Relaxed point defects in Ba4ZrS6 (R-3c)

Each is one defect in a periodic cell, named by the atoms that it adds and removes. Nearby atoms may have rearranged, and its site needn't be the most stable one. Unless it was free, the lattice is the bulk crystal's, which may come from another functional.

K in place of one Ba atom (Ba23KS36Zr6, charge -1), loosely relaxed in r2SCAN:
66
Lattice="6.0474 10.4743 0 12.0947 0 0 0 0 -15.0424" pbc="T T T"
Zr 6.05 10.471 -14.973
S 10.797 5.304 -14.037
S 14.196 6.697 -14.04
S 11.284 8.947 -14.032
Ba 6.05 3.488 -13.794
Ba 13.625 3.457 -13.768
Ba 8.284 7.41 -13.768
Ba 14.375 10.065 -13.765
S 2.11 0.286 -13.558
S 10.792 1.678 -13.562
S 5.247 8.508 -13.553
Zr 12.097 6.982 -12.542
S 7.326 1.808 -11.534
S 3.948 3.228 -11.543
S 6.866 5.432 -11.538
Ba 4.449 0.009 -11.278
K 12.093 0.003 -11.277
Ba 9.874 3.855 -11.283
Ba 15.913 6.621 -11.283
S 12.917 5.038 -11.023
S 10.009 7.247 -11.021
S 13.37 8.662 -11.017
Zr 6.043 3.49 -10.021
S 11.286 1.972 -8.999
S 16.838 8.786 -9.006
S 8.151 10.188 -9.002
Ba 8.334 0.397 -8.791
Ba 2.233 3.057 -8.796
Ba 7.583 7.007 -8.794
Ba 12.095 6.978 -8.759
S 5.245 1.529 -8.52
S 8.151 3.774 -8.53
S 4.751 5.175 -8.526
Zr 18.135 10.471 -7.59
S 13.394 5.299 -6.512
S 9.984 6.698 -6.516
S 12.904 8.943 -6.522
Ba 6.048 3.493 -6.272
Ba 10.557 3.481 -6.263
Ba 15.905 7.408 -6.264
Ba 9.826 10.071 -6.264
S 9.991 0.278 -5.999
S 1.296 1.682 -6.005
S 6.866 8.512 -6.005
Zr 12.094 6.985 -5.024
S 4.763 1.808 -4.013
S 8.144 3.218 -4.014
S 5.229 5.448 -4.012
Ba 2.245 3.877 -3.759
Ba 8.291 6.586 -3.759
Ba 6.048 10.472 -3.758
Ba 13.656 10.465 -3.762
S 11.284 5.037 -3.503
S 14.194 7.25 -3.507
S 10.812 8.663 -3.504
Zr 6.047 3.493 -2.5
S 12.908 1.959 -1.517
S 7.343 8.784 -1.516
S 16.031 10.2 -1.515
Ba 3.779 0.402 -1.255
Ba 9.857 3.075 -1.254
Ba 4.508 7.008 -1.253
Ba 12.095 6.985 -1.243
S 6.86 1.528 -1.007
S 3.947 3.772 -0.999
S 7.346 5.172 -1.001

K in place of one Ba atom (Ba23KS36Zr6, charge +1), loosely relaxed in r2SCAN:
66
Lattice="6.0474 10.4743 0 12.0947 0 0 0 0 -15.0424" pbc="T T T"
Zr 6.033 10.447 -14.986
S 10.772 5.318 -14.007
S 14.167 6.672 -14.004
S 11.285 8.947 -14.039
Ba 6.043 3.525 -13.808
Ba 8.283 7.422 -13.779
Ba 14.358 10.046 -13.834
Ba 13.603 3.433 -13.727
S 5.213 8.398 -13.664
S 10.76 1.658 -13.572
S 2.053 0.262 -13.524
Zr 12.098 6.995 -12.528
S 7.317 1.76 -11.567
S 3.967 3.297 -11.495
S 6.926 5.406 -11.504
Ba 4.454 0.075 -11.413
Ba 9.866 3.849 -11.394
K 17.837 10.226 -11.443
Ba 3.828 6.608 -11.302
S 12.867 5.049 -10.977
S 9.96 7.384 -10.973
S 13.396 8.672 -11.042
Zr 6.095 3.43 -10.074
S 1.478 0.544 -9.272
S 11.824 1.753 -9.186
S 16.855 8.755 -8.919
Ba 8.232 0.301 -8.807
Ba 7.643 6.86 -8.767
Ba 12.075 7.038 -8.762
S 5.166 1.47 -8.554
Ba 2.413 3.366 -8.64
S 8.323 3.594 -8.571
S 4.969 5.178 -8.484
Zr 18.009 10.336 -7.34
S 13.38 5.344 -6.499
S 9.986 6.716 -6.505
S 12.896 8.973 -6.492
Ba 6.17 3.39 -6.273
Ba 10.627 3.517 -6.206
Ba 15.886 7.3 -6.219
Ba 9.849 10.127 -6.166
S 9.942 0.342 -6.026
S 1.254 1.67 -5.966
S 6.96 8.521 -6.039
Zr 12.089 7.024 -4.977
S 5.278 5.42 -4.072
S 4.774 1.801 -4.022
S 8.186 3.191 -3.989
Ba 12.094 0.007 -3.684
Ba 2.255 3.868 -3.738
Ba 8.318 6.558 -3.713
Ba 13.638 10.458 -3.696
S 11.285 5.042 -3.511
S 14.201 7.25 -3.504
S 10.803 8.679 -3.488
Zr 6.059 3.489 -2.496
S 12.9 1.955 -1.492
S 7.346 8.788 -1.53
S 16.023 10.186 -1.535
Ba 4.496 6.975 -1.307
Ba 3.771 0.415 -1.232
Ba 9.853 3.071 -1.24
Ba 12.099 6.963 -1.23
S 6.845 1.537 -0.991
S 3.949 3.773 -1.012
S 7.343 5.173 -1.011
